Relaxed structures: Fm-3m MgO(100) on Pnnm InS(010)

10 cells of MgO(100) on 5 of InS(010), with [011] along [101]; the film is strained by +4.5% and −3.0% in the plane and +0.0% along its normal. The learned potential PET-MAD placed the film on the substrate, for up to three pairs of terminations. DFT then relaxed up to 6 Å on each side of the interface, with the rest of the substrate held and the rest of the film rigid, and the same atoms of each slab alone.

The interface (50 In, 90 Mg, 90 O and 50 S atoms), relaxed in r2SCAN+rVV10:
280
Lattice="3.9544 4.4877 0 -11.8632 8.9754 0 0 0 60.48" pbc="T T F"
S -1.993 1.839 7.625
S -5.947 6.327 7.625
S -1.993 6.327 7.625
S -9.901 10.815 7.625
S -5.947 10.815 7.625
In -0.019 0.785 8.609
In -3.974 5.273 8.609
In -0.019 5.273 8.609
In -7.928 9.761 8.609
In -3.974 9.761 8.609
In -3.953 3.924 11.036
In 0.001 3.924 11.036
In -7.908 8.412 11.036
In -3.953 8.412 11.036
In -7.908 12.9 11.036
S -1.977 2.329 11.372
S 1.977 2.329 11.372
S -5.932 6.816 11.372
S -1.977 6.816 11.372
S -5.932 11.304 11.372
S 0 0.085 13.469
S -3.954 4.572 13.469
S 0 4.572 13.469
S -7.909 9.06 13.469
S -3.954 9.06 13.469
In -1.977 1.684 13.829
In -5.932 6.171 13.829
In -1.977 6.171 13.829
In -9.886 10.659 13.829
In -5.932 10.659 13.829
In -1.977 2.804 16.38
In 1.977 2.804 16.38
In -5.932 7.292 16.38
In -1.977 7.292 16.38
In -5.932 11.779 16.38
S -3.954 4.403 16.74
S 0 4.403 16.74
S -7.909 8.891 16.74
S -3.954 8.891 16.74
S -7.909 13.378 16.74
S -1.977 2.159 18.819
S -5.932 6.647 18.819
S -1.977 6.647 18.819
S -9.886 11.135 18.819
S -5.932 11.135 18.819
In 0 0.56 19.179
In -3.954 5.048 19.179
In 0 5.048 19.179
In -7.909 9.535 19.179
In -3.954 9.535 19.179
In -3.954 3.928 21.73
In 0 3.928 21.73
In -7.909 8.415 21.73
In -3.954 8.415 21.73
In -7.909 12.903 21.73
S -1.977 2.328 22.09
S 1.977 2.328 22.09
S -5.932 6.816 22.09
S -1.977 6.816 22.09
S -5.932 11.304 22.09
S 0 0.085 24.169
S -3.954 4.572 24.169
S 0 4.572 24.169
S -7.909 9.06 24.169
S -3.954 9.06 24.169
In -1.977 1.684 24.529
In -5.932 6.171 24.529
In -1.977 6.171 24.529
In -9.886 10.659 24.529
In -5.932 10.659 24.529
In -1.977 2.804 27.079
In 1.977 2.804 27.079
In -5.932 7.292 27.079
In -1.977 7.292 27.079
In -5.932 11.779 27.079
S -3.954 4.403 27.44
S 0 4.403 27.44
S -7.909 8.891 27.44
S -3.954 8.891 27.44
S -7.909 13.378 27.44
S -1.994 2.172 29.534
S -5.937 6.631 29.528
S -1.997 6.634 29.529
S -5.92 11.149 29.542
S -9.884 11.162 29.541
In -0.005 0.591 29.866
In -3.968 5.019 29.876
In -0.011 5.04 29.872
In -3.961 9.526 29.878
In -7.906 9.568 29.868
In -3.96 8.013 32.207
In -7.893 8.102 32.214
In -3.984 3.579 32.253
In -0.027 3.699 32.302
In -7.905 12.7 32.277
S -1.989 2.567 33.239
S -1.998 6.927 33.183
S -5.955 6.957 33.157
S 1.979 2.718 33.288
S -5.929 11.678 33.275
Mg -2.085 2.873 36.086
O 0.079 3.099 36.087
Mg 2.248 3.31 36.095
O -2.281 4.898 36.098
O 2.061 5.332 36.109
Mg -6.821 6.468 36.115
O -4.636 6.691 36.11
Mg -2.467 6.92 36.093
O -0.295 7.145 36.093
Mg -9.223 8.243 36.12
O -7.041 8.488 36.081
O -2.679 8.943 36.087
O -9.409 10.256 36.118
Mg -7.238 10.498 36.146
O -5.044 10.712 36.122
O -7.448 12.519 36.09
Mg 0.276 1.076 36.161
Mg -4.45 4.677 36.165
Mg -0.107 5.123 36.164
Mg -4.856 8.705 36.156
O 0.28 1.075 38.221
O -2.086 2.874 38.212
Mg 0.083 3.096 38.212
O 2.255 3.317 38.214
O -4.458 4.67 38.222
Mg -2.281 4.895 38.205
O -0.111 5.118 38.221
Mg 2.063 5.339 38.207
O -6.827 6.466 38.213
Mg -4.647 6.691 38.215
O -2.474 6.917 38.211
Mg -0.302 7.14 38.213
O -9.212 8.252 38.217
Mg -7.04 8.479 38.21
O -4.857 8.705 38.222
Mg -2.679 8.933 38.207
Mg -9.408 10.273 38.21
O -7.231 10.499 38.218
Mg -5.05 10.726 38.215
Mg -7.439 12.516 38.213
Mg 0.282 1.077 40.312
Mg -2.087 2.873 40.307
O 0.086 3.097 40.31
Mg 2.258 3.32 40.308
Mg -4.458 4.669 40.312
O -2.285 4.894 40.309
Mg -0.111 5.117 40.312
O 2.063 5.34 40.309
Mg -6.831 6.463 40.309
O -4.656 6.688 40.31
Mg -2.48 6.913 40.308
O -0.306 7.137 40.31
Mg -9.209 8.256 40.31
O -7.032 8.482 40.309
Mg -4.856 8.707 40.312
O -2.68 8.933 40.309
O -9.406 10.275 40.31
Mg -7.231 10.5 40.311
O -5.053 10.725 40.31
O -7.429 12.52 40.31
O 0.284 1.078 42.405
O -2.088 2.873 42.405
Mg 0.087 3.097 42.405
O 2.262 3.321 42.405
O -4.461 4.668 42.405
Mg -2.286 4.892 42.405
O -0.111 5.117 42.405
Mg 2.064 5.341 42.405
O -6.833 6.463 42.405
Mg -4.659 6.687 42.405
O -2.483 6.912 42.405
Mg -0.309 7.136 42.405
O -9.206 8.258 42.405
Mg -7.031 8.482 42.405
O -4.856 8.707 42.405
Mg -2.681 8.931 42.405
Mg -9.404 10.277 42.405
O -7.229 10.502 42.405
Mg -5.054 10.726 42.405
Mg -7.426 12.521 42.405
Mg 0.284 1.078 44.497
Mg -2.088 2.873 44.497
O 0.087 3.097 44.497
Mg 2.262 3.321 44.497
Mg -4.461 4.668 44.497
O -2.286 4.892 44.497
Mg -0.111 5.117 44.497
O 2.064 5.341 44.497
Mg -6.833 6.463 44.497
O -4.659 6.687 44.497
Mg -2.483 6.912 44.497
O -0.309 7.136 44.497
Mg -9.206 8.258 44.497
O -7.031 8.482 44.497
Mg -4.856 8.707 44.497
O -2.681 8.931 44.497
O -9.404 10.277 44.497
Mg -7.229 10.502 44.497
O -5.054 10.726 44.497
O -7.426 12.521 44.497
O 0.284 1.078 46.589
O -2.088 2.873 46.589
Mg 0.087 3.097 46.589
O 2.262 3.321 46.589
O -4.461 4.668 46.589
Mg -2.286 4.892 46.589
O -0.111 5.117 46.589
Mg 2.064 5.341 46.589
O -6.833 6.463 46.589
Mg -4.659 6.687 46.589
O -2.483 6.912 46.589
Mg -0.309 7.136 46.589
O -9.206 8.258 46.589
Mg -7.031 8.482 46.589
O -4.856 8.707 46.589
Mg -2.681 8.931 46.589
Mg -9.404 10.277 46.589
O -7.229 10.502 46.589
Mg -5.054 10.726 46.589
Mg -7.426 12.521 46.589
Mg 0.28 1.076 48.683
Mg -2.092 2.871 48.683
O 0.086 3.096 48.667
Mg 2.258 3.32 48.683
Mg -4.465 4.666 48.683
O -2.286 4.891 48.667
Mg -0.115 5.115 48.683
O 2.063 5.34 48.667
Mg -6.837 6.461 48.683
O -4.659 6.686 48.667
Mg -2.488 6.91 48.683
O -0.309 7.135 48.667
Mg -9.21 8.256 48.683
O -7.032 8.481 48.667
Mg -4.86 8.705 48.683
O -2.682 8.93 48.667
O -9.404 10.276 48.667
Mg -7.233 10.5 48.683
O -5.055 10.725 48.667
O -7.427 12.52 48.667
O 0.282 1.076 50.755
O -2.091 2.871 50.755
Mg 0.091 3.095 50.774
O 2.259 3.319 50.755
O -4.464 4.666 50.755
Mg -2.282 4.89 50.774
O -0.114 5.114 50.755
Mg 2.068 5.339 50.774
O -6.836 6.461 50.755
Mg -4.654 6.685 50.774
O -2.486 6.91 50.755
Mg -0.305 7.134 50.774
O -9.209 8.256 50.755
Mg -7.027 8.48 50.774
O -4.859 8.705 50.755
Mg -2.677 8.929 50.774
Mg -9.4 10.275 50.774
O -7.232 10.5 50.755
Mg -5.05 10.724 50.774
Mg -7.423 12.519 50.774
Mg 0.286 1.075 52.856
Mg -2.087 2.87 52.856
O 0.087 3.095 52.875
Mg 2.263 3.319 52.856
Mg -4.46 4.665 52.856
O -2.286 4.89 52.875
Mg -0.11 5.114 52.856
O 2.064 5.339 52.875
Mg -6.832 6.46 52.856
O -4.659 6.685 52.875
Mg -2.482 6.909 52.856
O -0.309 7.134 52.875
Mg -9.205 8.256 52.856
O -7.031 8.48 52.875
Mg -4.855 8.704 52.856
O -2.682 8.929 52.875
O -9.404 10.275 52.875
Mg -7.228 10.499 52.856
O -5.054 10.724 52.875
O -7.427 12.519 52.875

The strained slab of Fm-3m MgO(100) alone (90 Mg and 90 O atoms), relaxed in r2SCAN+rVV10:
180
Lattice="3.9544 4.4877 0 -11.8632 8.9754 0 0 0 30.24" pbc="T T F"
O 0.086 3.095 6.718
O -2.286 4.89 6.718
O 2.064 5.339 6.718
O -4.659 6.685 6.718
O -0.309 7.134 6.718
O -7.031 8.48 6.718
O -2.682 8.929 6.718
O -9.404 10.275 6.718
O -5.054 10.724 6.718
O -7.427 12.519 6.718
Mg 0.284 1.076 6.76
Mg -2.088 2.871 6.76
Mg 2.262 3.319 6.76
Mg -4.461 4.666 6.76
Mg -0.111 5.114 6.76
Mg -6.833 6.461 6.76
Mg -2.484 6.91 6.76
Mg -9.206 8.256 6.76
Mg -4.856 8.705 6.76
Mg -7.229 10.5 6.76
O 0.284 1.076 8.841
O -2.088 2.871 8.841
Mg 0.086 3.095 8.833
O 2.261 3.319 8.841
O -4.461 4.666 8.841
Mg -2.286 4.89 8.833
O -0.111 5.114 8.841
Mg 2.064 5.339 8.833
O -6.834 6.461 8.841
Mg -4.659 6.685 8.833
O -2.484 6.91 8.841
Mg -0.309 7.134 8.833
O -9.206 8.256 8.841
Mg -7.032 8.48 8.833
O -4.856 8.705 8.841
Mg -2.682 8.929 8.833
Mg -9.404 10.275 8.833
O -7.229 10.5 8.841
Mg -5.054 10.724 8.833
Mg -7.427 12.519 8.833
Mg 0.284 1.076 10.933
Mg -2.088 2.871 10.933
O 0.086 3.095 10.933
Mg 2.261 3.32 10.933
Mg -4.461 4.666 10.933
O -2.286 4.89 10.933
Mg -0.111 5.115 10.933
O 2.064 5.339 10.933
Mg -6.834 6.461 10.933
O -4.659 6.685 10.933
Mg -2.484 6.91 10.933
O -0.309 7.134 10.933
Mg -9.206 8.256 10.933
O -7.031 8.48 10.933
Mg -4.856 8.705 10.933
O -2.682 8.929 10.933
O -9.404 10.275 10.933
Mg -7.229 10.5 10.933
O -5.054 10.724 10.933
O -7.427 12.519 10.933
O 0.284 1.076 13.028
O -2.088 2.871 13.028
Mg 0.087 3.095 13.028
O 2.261 3.32 13.028
O -4.461 4.666 13.028
Mg -2.286 4.89 13.028
O -0.111 5.115 13.028
Mg 2.064 5.339 13.028
O -6.834 6.461 13.028
Mg -4.659 6.685 13.028
O -2.484 6.91 13.028
Mg -0.309 7.134 13.028
O -9.206 8.256 13.028
Mg -7.031 8.48 13.028
O -4.856 8.705 13.028
Mg -2.682 8.929 13.028
Mg -9.404 10.275 13.028
O -7.229 10.5 13.028
Mg -5.054 10.724 13.028
Mg -7.427 12.519 13.028
Mg 0.284 1.076 15.12
Mg -2.088 2.871 15.12
O 0.087 3.095 15.12
Mg 2.261 3.32 15.12
Mg -4.461 4.666 15.12
O -2.286 4.89 15.12
Mg -0.111 5.115 15.12
O 2.064 5.339 15.12
Mg -6.834 6.461 15.12
O -4.659 6.685 15.12
Mg -2.484 6.91 15.12
O -0.309 7.134 15.12
Mg -9.206 8.256 15.12
O -7.031 8.48 15.12
Mg -4.856 8.705 15.12
O -2.682 8.929 15.12
O -9.404 10.275 15.12
Mg -7.229 10.5 15.12
O -5.054 10.724 15.12
O -7.427 12.519 15.12
O 0.284 1.076 17.212
O -2.088 2.871 17.212
Mg 0.087 3.095 17.212
O 2.261 3.32 17.212
O -4.461 4.666 17.212
Mg -2.286 4.89 17.212
O -0.111 5.115 17.212
Mg 2.064 5.339 17.212
O -6.834 6.461 17.212
Mg -4.659 6.685 17.212
O -2.484 6.91 17.212
Mg -0.309 7.134 17.212
O -9.206 8.256 17.212
Mg -7.031 8.48 17.212
O -4.856 8.705 17.212
Mg -2.682 8.929 17.212
Mg -9.404 10.275 17.212
O -7.229 10.5 17.212
Mg -5.054 10.724 17.212
Mg -7.427 12.519 17.212
Mg 0.28 1.074 19.306
Mg -2.092 2.869 19.306
O 0.086 3.094 19.29
Mg 2.257 3.318 19.306
Mg -4.465 4.664 19.306
O -2.287 4.889 19.29
Mg -0.115 5.113 19.306
O 2.063 5.338 19.29
Mg -6.838 6.459 19.306
O -4.659 6.684 19.29
Mg -2.488 6.908 19.306
O -0.31 7.133 19.29
Mg -9.21 8.254 19.306
O -7.032 8.479 19.29
Mg -4.861 8.703 19.306
O -2.682 8.928 19.29
O -9.405 10.274 19.29
Mg -7.233 10.498 19.306
O -5.055 10.723 19.29
O -7.427 12.518 19.29
O 0.281 1.074 21.378
O -2.091 2.869 21.378
Mg 0.091 3.093 21.397
O 2.259 3.317 21.378
O -4.464 4.664 21.378
Mg -2.282 4.888 21.397
O -0.114 5.113 21.378
Mg 2.068 5.337 21.397
O -6.837 6.459 21.378
Mg -4.655 6.683 21.397
O -2.487 6.908 21.378
Mg -0.305 7.132 21.397
O -9.209 8.254 21.378
Mg -7.027 8.478 21.397
O -4.859 8.703 21.378
Mg -2.678 8.927 21.397
Mg -9.4 10.274 21.397
O -7.232 10.498 21.378
Mg -5.05 10.722 21.397
Mg -7.423 12.517 21.397
Mg 0.285 1.073 23.479
Mg -2.087 2.869 23.479
O 0.086 3.093 23.497
Mg 2.262 3.317 23.479
Mg -4.46 4.663 23.479
O -2.286 4.888 23.497
Mg -0.11 5.112 23.479
O 2.063 5.337 23.497
Mg -6.833 6.459 23.479
O -4.659 6.683 23.497
Mg -2.483 6.907 23.479
O -0.309 7.132 23.497
Mg -9.205 8.254 23.479
O -7.032 8.478 23.497
Mg -4.855 8.702 23.479
O -2.682 8.927 23.497
O -9.404 10.273 23.497
Mg -7.228 10.498 23.479
O -5.054 10.722 23.497
O -7.427 12.517 23.497
